Relaxed structures: amorphous La74Zr26 oxynitride with 15% N

A learned potential made each cell by melting and quenching, and DFT then relaxed it at 0 K.

A cell of the glass, with its volume free (La29N9O50Zr10), relaxed in r2SCAN+rVV10:
98
Lattice="11.7898 0 0 0 11.7898 0 0 0 11.7898" pbc="T T T"
La 3.38 9.626 0.232
O 4.496 0.093 0.347
O 10.148 5.799 0.303
Zr 11.53 10.35 0.327
La 5.53 3.308 0.421
La 11.517 3.938 0.399
La 8.269 9.285 0.388
O 3.146 3.262 0.542
O 7.522 11.625 0.653
La 2.328 1.054 0.828
N 0.708 8.472 1.072
O 11.761 0.364 1.473
La 9.355 1.317 1.543
La 2.074 6.585 1.467
O 7.183 7.44 1.55
La 8.407 5.338 1.84
N 3.984 7.917 1.896
O 5.384 4.946 1.995
N 10.037 9.845 2.025
O 7.249 2.357 2.214
O 10.055 3.512 2.231
O 0.991 4.637 2.251
La 6.074 0.269 2.448
N 4.422 1.886 2.842
Zr 11.336 8.228 2.807
N 2.482 11.156 2.857
La 3.032 3.799 2.992
O 10.072 6.674 3.256
Zr 0.502 0.032 3.427
La 5.593 7.013 3.402
O 1.461 1.921 3.512
O 10.253 0.555 3.768
O 1.179 7.248 3.752
La 11.316 4.522 4.014
La 2.762 9.105 4.041
Zr 9.481 10.368 4.027
O 7.72 11.462 4.104
Zr 3.33 0.823 4.199
O 7.471 5.443 4.195
La 6.179 3.511 4.27
N 11.686 9.804 4.335
O 4.211 5.24 4.512
O 8.143 8.851 4.483
O 4.94 8.597 5.073
O 4.769 11.656 5.205
O 3.487 2.549 5.448
O 1.461 0.094 5.46
La 8.636 6.957 5.521
O 10.873 2.845 5.711
O 1.482 4.537 5.66
La 6.45 10.113 5.762
La 9.168 1.266 5.919
O 6.96 1.943 5.854
O 10.57 5.863 5.895
O 9.943 10.813 6.215
Zr 3.451 4.678 6.326
O 2.007 9.095 6.327
Zr 0.33 10.387 6.41
La 1.256 2.187 6.536
La 0.732 6.958 6.519
O 5.479 4.141 6.657
La 5.176 1.786 7.217
O 2.875 6.325 7.367
O 8.043 8.542 7.479
La 10.492 4.223 7.617
O 11.609 8.91 7.795
O 0.233 0.093 8.015
O 3.29 3.279 7.955
La 3.639 8.513 8.034
O 5.52 10.208 8.089
N 9.554 1.565 8.374
O 0.423 3.012 8.566
O 5.505 7.216 8.639
N 8.366 4.417 8.674
O 11.334 6.13 8.688
La 9.875 10.298 8.745
La 5.987 4.899 8.775
Zr 6.769 8.776 9.001
N 6.269 2.145 9.521
Zr 11.347 1.356 9.587
Zr 8.321 2.6 9.603
O 7.885 10.31 9.871
La 2.436 3.936 10.058
O 2.698 8.31 10.091
La 9.163 6.134 10.16
La 0.509 7.614 10.217
O 7.582 7.64 10.505
La 6.06 11.642 10.477
O 4.548 4.933 10.599
O 10.608 11.577 10.696
O 10.394 8.946 10.812
O 5.483 9.267 10.891
O 0.927 2.16 10.978
O 9.802 2.528 11.081
O 1.277 5.608 11.212
O 1.544 10.881 11.398
O 7.287 4.939 11.466
La 5.593 6.845 11.68

A cell of the glass, with its volume free (La29N9O50Zr10), relaxed in r2SCAN+rVV10:
98
Lattice="11.7603 0 0 0 11.7603 0 0 0 11.7603" pbc="T T T"
La 4.851 8.897 0.148
La 4.497 5.261 0.18
O 0.548 10.858 0.321
O 10.718 1.429 0.455
O 0.664 3.769 0.631
La 9.98 3.782 0.601
O 6.036 0.921 0.664
Zr 6.796 2.741 0.842
La 8.255 7.663 0.767
La 9.757 11.087 1.067
La 1.183 6.107 1.21
O 6.07 6.858 1.19
O 3.221 2.219 1.325
La 1.108 1.455 1.357
O 7.87 9.751 1.725
O 2.634 7.818 1.782
O 4.071 10.386 1.827
O 5.601 3.918 2.098
O 10.777 5.657 2.176
O 8.284 3.548 2.276
La 1.811 9.903 2.276
O 11.018 8.989 2.527
La 6.026 11.288 2.635
O 2.585 4.86 2.73
O 8.599 0.38 2.787
La 6.958 5.547 3.162
La 3.981 3.133 3.539
O 8.681 7.327 3.488
Zr 10.728 7.278 3.512
O 1.803 0.2 3.618
O 11.306 1.978 3.569
La 0.537 4.089 3.757
La 9.023 2.163 4.043
O 0.837 6.417 4.127
La 8.934 9.907 4.095
La 3.136 7.098 4.213
O 4.744 0.846 4.3
O 4.935 5.662 4.34
O 2.783 9.428 4.396
O 6.54 9.855 4.423
Zr 3.265 11.264 4.955
O 1.853 2.805 5.173
O 7.434 4.961 5.336
O 10.856 11.176 5.318
Zr 0.48 0.974 5.354
O 7.867 0.762 5.464
N 10.736 7.752 5.521
O 10.966 4.679 5.625
O 4.906 3.301 5.938
O 8.489 9.43 6.234
Zr 5.561 5.311 6.314
Zr 0.337 6.401 6.311
O 2.027 7.434 6.335
La 8.649 6.748 6.382
Zr 6.461 9.499 6.389
N 1.934 11.66 6.447
La 5.9 1.347 6.56
O 4.786 10.835 6.571
N 6.086 7.533 6.67
La 0.361 9.52 6.825
N 11.027 1.703 6.974
La 9.239 0.038 7.135
O 3.733 5.394 7.221
La 2.913 3.258 7.367
Zr 10.935 3.686 7.479
O 9.378 4.941 7.925
N 0.902 4.614 8.013
O 6.47 5.122 8.147
O 11.754 7.404 8.099
O 7.624 1.563 8.347
O 7.284 10.377 8.347
O 4.295 1.508 8.431
La 3.41 11.035 8.454
O 8.644 7.628 8.617
La 2.515 6.733 8.778
O 1.955 9.281 8.786
N 10.726 10.314 8.796
La 6.278 7.209 9.107
La 7.745 3.703 9.422
Zr 8.906 9.446 9.498
La 10.374 6.266 9.637
O 10.794 3.399 9.752
La 11.029 0.978 9.977
O 3.052 4.035 10.062
La 6.794 0.187 10.172
Zr 1.066 4.013 10.278
N 4.275 7.174 10.424
La 0.421 9.181 10.442
O 4.625 10.979 10.42
O 1.426 1.743 10.457
N 0.871 6.073 10.677
O 8.924 11.255 10.689
O 7.13 8.807 10.776
La 3.915 1.879 10.904
N 5.794 3.537 11.042
O 10.007 8.452 10.996
O 8.746 5.469 11.174
O 8.322 2.396 11.307

A cell of the glass, with its volume free (La29N9O52Zr11), relaxed in r2SCAN+rVV10:
101
Lattice="11.8194 0 0 0 11.8194 0 0 0 11.8194" pbc="T T T"
Zr 2.219 0.927 0.042
La 10.145 0.311 0.153
La 9.919 8.07 0.207
La 3.135 8.371 0.22
La 7.358 2.79 0.299
Zr 10.796 4.459 0.447
La 6.599 6.3 0.559
O 3.11 11.018 0.621
O 8.465 4.983 0.8
O 0.434 0.573 1.054
O 5.435 4.332 1.122
La 2.978 4.616 1.127
N 6.111 0.661 1.475
O 2.725 2.241 1.486
O 10.816 6.276 1.526
O 8.808 1.927 1.926
O 2.377 6.814 1.922
N 8.141 8.001 1.852
N 4.762 8.745 2.023
O 9.294 11.13 2.143
O 11.203 3.778 2.459
O 10.856 8.805 2.466
La 0.366 10.79 2.713
La 4.374 11.176 2.807
Zr 7.502 0.449 2.959
Zr 6.49 8.383 3.046
La 8.973 6.006 3.086
O 6.49 6.163 3.254
La 0.406 7.064 3.294
La 5.706 3.859 3.442
Zr 9.198 9.573 3.436
Zr 9.974 2.59 3.498
O 3.442 4.366 3.61
O 2.283 0.09 3.673
La 1.757 2.276 3.655
N 7.004 10.34 3.669
O 11.476 1.062 3.822
O 1.827 9.101 3.899
La 3.495 7.455 3.95
O 8.42 3.941 4.153
N 6.004 1.547 4.252
O 8.824 1.091 4.527
O 10.555 6.502 4.815
O 8.279 8.167 4.835
N 10.475 10.315 4.937
O 5.516 8.061 4.984
N 1.74 6.31 5.387
O 4.405 11.039 5.383
O 10.604 2.806 5.504
Zr 10.575 0.437 5.658
Zr 4.802 1.147 5.785
N 2.995 2.139 5.928
O 5.68 4.384 5.931
La 1.965 10.729 5.876
La 6.963 6.356 5.993
La 6.393 9.846 6.032
La 7.916 2.58 6.124
La 3.294 4.506 6.232
La 10.893 4.883 6.488
La 10.035 8.34 6.585
O 3.239 8.801 6.843
Zr 1.573 7.461 7.019
O 0.28 0.486 7.067
O 9.238 0.878 7.152
O 8.922 6.266 7.246
O 0.437 9.247 7.176
O 6.172 1.293 7.302
O 8.173 9.31 7.811
O 9.123 3.605 7.92
O 11.748 6.616 7.909
O 6.071 7.246 7.935
O 2.757 6.289 8.121
O 0.529 3.638 8.244
O 2.757 11.213 8.162
La 2.186 1.79 8.328
O 5.658 10.249 8.415
O 3.599 3.803 8.585
Zr 3.733 9.544 8.62
La 7.935 11.623 8.763
La 10.628 2.083 8.853
La 5.452 2.518 9.241
La 4.672 5.965 9.338
Zr 6.899 8.629 9.364
La 0.37 10.503 9.358
La 8.711 5.288 9.458
La 1.09 5.408 9.694
O 10.083 11.785 9.67
O 2.214 9.019 9.868
O 6.506 4.511 10.117
O 0.934 0.911 10.159
O 4.952 8.408 10.272
N 6.964 1.227 10.406
O 3.752 1.323 10.442
O 7.851 7.245 10.515
O 7.501 10.09 10.593
O 10.684 5.821 10.669
O 9.878 2.946 11.096
O 3.25 6.104 11.121
O 11.208 9.899 11.442
La 5.621 11.374 11.374
O 0.896 4.202 11.716

A cell of the glass, with its volume free (La29N9O50Zr10), relaxed in r2SCAN+rVV10:
98
Lattice="11.8154 0 0 0 11.8154 0 0 0 11.8154" pbc="T T T"
O 7.07 5.298 0.07
La 7.361 7.658 0.051
O 2.748 0.06 0.212
O 9.962 11.405 0.341
O 9.517 3.09 0.357
La 0.771 7.097 0.516
O 11.188 8.966 0.575
N 7.553 9.884 0.787
O 4.963 2.696 0.909
O 2.213 8.963 0.912
O 0.331 1.58 0.96
La 0.79 10.975 1.036
La 2.634 2.217 1.156
La 4.893 5.078 1.184
O 11.5 5.126 1.472
N 7.326 0.659 1.691
O 2.694 6.08 1.725
La 9.14 4.907 1.764
O 5.567 7.318 1.802
La 9.895 1.41 2.049
O 8.67 7.247 2.003
La 9.606 9.398 2.208
O 4.529 10.322 2.257
Zr 6.52 10.712 2.452
La 3.53 8.049 2.788
O 6.211 4.715 2.974
La 6.246 2.379 3.13
O 8.475 2.902 3.102
La 1.184 4.862 3.211
N 2.896 3.213 3.364
O 1.098 11.035 3.457
O 10.044 11.406 3.671
La 7.057 6.774 3.781
O 7.457 9.505 3.811
O 11.02 2.406 3.992
O 9.109 5.179 4.149
O 1.488 7.126 4.169
O 10.859 8.63 4.24
La 3.417 11.661 4.203
O 5.863 11.779 4.219
O 4.83 7.268 4.835
O 3.033 9.503 4.784
Zr 11.742 0.52 4.855
Zr 0.894 9.256 4.934
Zr 9.301 3.13 5.003
O 4.777 2.146 5.391
Zr 2.906 2.993 5.359
La 10.418 6.518 5.429
La 9.3 10.09 5.523
O 1.425 4.492 5.645
N 1.743 1.26 5.657
La 5.607 9.28 5.69
N 8.322 7.705 5.767
N 7.566 2.295 5.86
N 11.747 10.655 6.041
La 2.832 6.485 6.057
Zr 6.093 0.742 6.195
O 10.318 1.393 6.335
O 10.217 4.332 6.402
O 4.369 11.287 6.522
O 3.857 4.416 6.808
O 1.341 8.251 6.782
O 7.324 10.935 6.794
La 6.041 3.793 7.126
La 11.809 2.984 7.265
O 10.179 7.077 7.73
O 6.085 8.183 7.702
La 2.151 11.689 7.743
Zr 8.08 7.266 7.75
O 6.036 1.556 8.113
La 8.714 1.239 8.205
N 7.287 5.503 8.309
O 2.96 6.73 8.512
O 2.021 2.019 8.558
Zr 1.722 8.54 8.759
O 0.454 4.612 8.989
La 2.749 4.138 9.149
La 6.617 10.068 9.061
O 0.535 10.254 9.053
O 10.17 2.685 9.156
Zr 11.053 6.15 9.244
La 5.175 6.594 9.186
O 3.249 9.773 9.216
O 8.361 8.41 9.525
O 5.081 4.079 9.632
O 8.673 11.179 9.577
N 0.402 7.566 10.028
La 10.428 9.669 10.168
La 8.126 4.081 10.274
La 5.291 1.82 10.502
O 7.529 1.802 10.49
O 5.499 8.312 10.584
O 9.996 5.528 10.772
O 5.861 11.399 10.789
La 11.521 3.253 11.141
O 2.145 3.746 11.356
La 4.054 9.992 11.585
Zr 7.938 11.739 11.696

A cell of the glass, with its volume free (La29N9O50Zr10), relaxed in r2SCAN+rVV10:
98
Lattice="11.8073 0 0 0 11.8073 0 0 0 11.8073" pbc="T T T"
O 3.859 2.763 0.378
La 11.457 3.467 0.387
O 9.745 8.225 0.385
O 9.992 5.357 0.504
La 0.098 7.27 0.56
La 2.378 0.94 0.738
O 7.01 0.938 0.83
O 9.427 10.912 1.015
O 7.626 3.489 1.181
La 2.845 4.882 1.357
O 7.318 6.477 1.391
O 5.622 9.145 1.412
Zr 11.411 10.485 1.492
O 3.945 6.933 1.725
N 0.296 0.489 1.766
La 9.111 1.288 1.976
La 8.065 8.905 1.979
O 1.069 9.114 2.045
La 5.568 2.511 2.055
Zr 8.69 5.016 2.092
O 1.303 3.112 2.226
N 4.047 11.719 2.185
O 0.98 6.229 2.343
La 3.469 9.268 2.325
O 10.125 3.491 2.516
O 4.497 4.386 2.845
La 5.655 6.335 3.122
O 10.4 9.523 3.18
O 9.839 6.325 3.366
Zr 0.727 1.558 3.638
La 11.69 4.813 3.767
O 7.359 4.722 3.895
O 7.985 10.801 3.872
O 7.2 7.868 4.009
N 10.534 0.903 4.092
La 0.187 8.121 4.187
O 5.675 1.988 4.356
La 4.257 0.128 4.53
O 4.087 9.334 4.546
Zr 9.867 10.943 4.626
N 2.1 0.716 4.995
N 0.594 3.096 5.055
La 6.493 9.579 5.303
La 8.658 6.622 5.43
Zr 6.486 3.555 5.458
O 1.516 6.66 5.468
O 0.05 10.182 5.613
La 10.397 2.197 6.103
O 10.718 7.565 6.136
O 10.111 4.638 6.219
La 2.524 2.996 6.388
N 7.879 2.58 6.51
O 4.772 4 6.461
La 3.148 8.167 6.521
O 9.525 11.517 6.535
O 8.135 8.827 6.66
Zr 1.25 11.488 6.693
O 7.325 5.231 6.771
O 5.237 7.682 7.08
O 5.763 11.092 7.092
La 0.063 5.843 7.279
O 0.442 1.408 7.429
O 2.826 10.41 7.429
La 10.289 9.435 7.59
La 7.699 0.622 7.782
Zr 8.735 4.161 7.901
O 3.371 1.428 7.952
La 5.547 5.54 8.326
O 1.934 4.508 8.357
O 1.699 7.545 8.397
O 0.301 10.723 8.454
O 9.481 2.355 8.686
Zr 4.457 11.645 8.674
O 10.02 5.505 8.819
La 6.779 8.996 8.757
O 9.289 11.255 9.378
O 7.446 4.324 9.471
O 9.3 8.458 9.46
N 5.993 0.792 9.618
La 11.22 0.928 9.569
N 6.535 7.066 9.798
La 1.958 9.698 9.809
O 4.657 9.683 9.771
La 3.182 2.837 9.885
Zr 2.172 6.065 9.856
N 3.949 5.403 10.364
O 3.141 11.768 10.489
La 8.663 6.426 10.595
O 1.123 2.213 10.742
La 7.709 2.389 10.806
Zr 9.392 9.921 10.918
O 2.273 7.797 11.124
O 7.424 9.715 11.2
O 1.014 5.285 11.315
O 11.648 10.15 11.258
La 4.965 7.539 11.405
O 9.861 1.895 11.573
La 5.617 11.167 11.8

A cell of the glass, with its volume free (La29N9O50Zr10), relaxed in r2SCAN+rVV10:
98
Lattice="11.7119 0 0 0 11.7119 0 0 0 11.7119" pbc="T T T"
O 8.069 2.36 0.359
O 10.328 11.01 0.446
La 2.441 8.326 0.522
La 8.869 5.886 0.576
O 0.272 7.071 0.587
O 5.539 0.172 1.027
Zr 10.894 8.949 1.017
O 3.197 10.638 0.971
O 11.209 2.6 1.141
La 1.478 5.012 1.105
La 5.885 2.887 1.183
O 3.266 3.044 1.151
O 5.002 8.006 1.162
La 0.91 0.159 1.31
N 6.165 5.258 1.289
La 9.35 1.157 1.681
La 7.233 9.151 2.03
N 0.632 9.693 2.268
O 2.597 6.946 2.528
N 9.56 8.451 2.491
Zr 4.189 11.553 2.577
O 2.407 0.94 2.945
N 9.541 5.257 2.859
O 8.207 11.169 2.872
Zr 3.037 2.888 3.246
O 1.303 4.039 3.237
La 4.793 6.557 3.214
O 4.947 1.58 3.37
O 11.168 0.887 3.456
O 8.25 2.502 3.513
O 5.564 10.325 3.488
O 4.488 4.253 3.647
O 7.079 7.331 3.577
La 10.744 3.27 3.688
La 7.463 4.702 3.853
Zr 9.835 7.021 4.037
La 1.629 8.538 3.978
La 10.189 10.433 4.08
La 7.014 0.661 4.38
O 3.093 10.627 4.387
N 0.013 6.968 4.907
O 2.544 2.76 5.267
O 4.637 7.94 5.334
La 1.489 0.5 5.402
Zr 4.635 9.879 5.389
O 0.44 10.058 5.437
O 6.07 5.504 5.619
O 8.779 5.879 5.56
N 9.292 8.761 5.591
O 8.919 0.324 5.804
La 0.994 4.988 5.841
La 7.16 7.489 5.963
O 10.691 3.591 6.122
La 4.443 3.993 6.111
O 6.204 10.929 6.107
O 3.014 5.668 6.873
La 11.329 8.424 6.886
O 6.104 2.672 7.113
O 3.929 9.879 7.295
La 8.316 10.378 7.303
O 2.481 0.453 7.383
La 8.745 2.072 7.428
La 9.596 5.342 7.746
La 4.864 0.63 7.757
O 0.182 5.713 7.981
La 4.255 7.783 8.121
O 6.753 8.531 8.237
O 7.197 0.517 8.335
O 11.462 10.347 8.336
O 9.453 7.592 8.532
O 3.811 3.342 8.583
O 1.888 7.953 8.617
O 7.968 3.981 8.674
Zr 5.914 3.805 9.035
La 2.12 10.385 9
La 2.515 5.286 9.163
N 9.785 1.25 9.451
O 5.101 5.69 9.471
O 8.914 10.307 9.628
Zr 7.99 8.495 9.94
N 4.247 11.682 9.912
La 11.452 7.292 9.975
Zr 10.785 11.241 10.012
O 3.93 8.834 10.318
La 7.469 0.604 10.529
O 10.247 5.22 10.539
O 0.839 0.656 10.597
La 3.172 2.085 10.583
N 5.644 2.606 10.556
La 10.97 2.977 10.616
O 1.453 3.857 10.595
O 0.542 9.457 10.928
O 7.143 7.001 10.999
O 6.837 9.867 11.209
O 9.557 8.043 11.274
Zr 4.834 10.399 11.29
O 3.13 6.125 11.435
Zr 5.299 6.403 11.585
